Relaxed point defects in Hf4ZrN4 (I4/m)

Each is one defect in a periodic cell, named by the atoms that it adds and removes. Nearby atoms may have rearranged, and its site needn't be the most stable one. Unless it was free, the lattice is the bulk crystal's, which may come from another functional.

One interstitial H atom (HHf16N16Zr4), relaxed in r2SCAN with the lattice free:
37
Lattice="0 -7.177 4.5317 7.177 -7.177 9.0633 0 14.354 0" pbc="T T T"
Hf 0.703 -2.223 2.302
N 1.338 2.848 2.302
Hf 0.695 4.98 2.302
N 1.34 10.027 2.302
Hf 1.329 -4.372 4.571
N 0.675 -2.226 4.559
Hf 2.775 -1.404 4.564
N 2.152 0.705 4.559
Hf 1.329 2.805 4.564
N 0.675 4.951 4.576
Hf 2.775 5.773 4.571
N 2.152 7.882 4.576
Hf 2.149 -6.444 6.833
N 4.252 -5.807 6.833
Zr 3.536 -3.611 6.833
N 2.82 -1.414 6.833
Hf 4.924 -0.777 6.833
Hf 2.123 0.725 6.833
N 4.255 1.368 6.833
Zr 3.536 3.566 6.833
N 2.818 5.764 6.833
Hf 4.95 6.407 6.833
N 4.921 -7.927 9.108
Zr 7.125 -7.199 9.107
Hf 4.297 -5.818 9.103
N 6.397 -4.995 9.108
Hf 5.743 -2.85 9.096
N 4.921 -0.75 9.091
Zr 7.125 -0.022 9.091
Hf 4.297 1.359 9.096
N 6.397 2.182 9.091
Hf 5.743 4.327 9.103
N 5.734 -10.069 11.365
Hf 6.37 -4.998 11.365
N 5.733 -2.895 11.365
H 7.125 -0.022 11.365
Hf 6.377 2.153 11.365
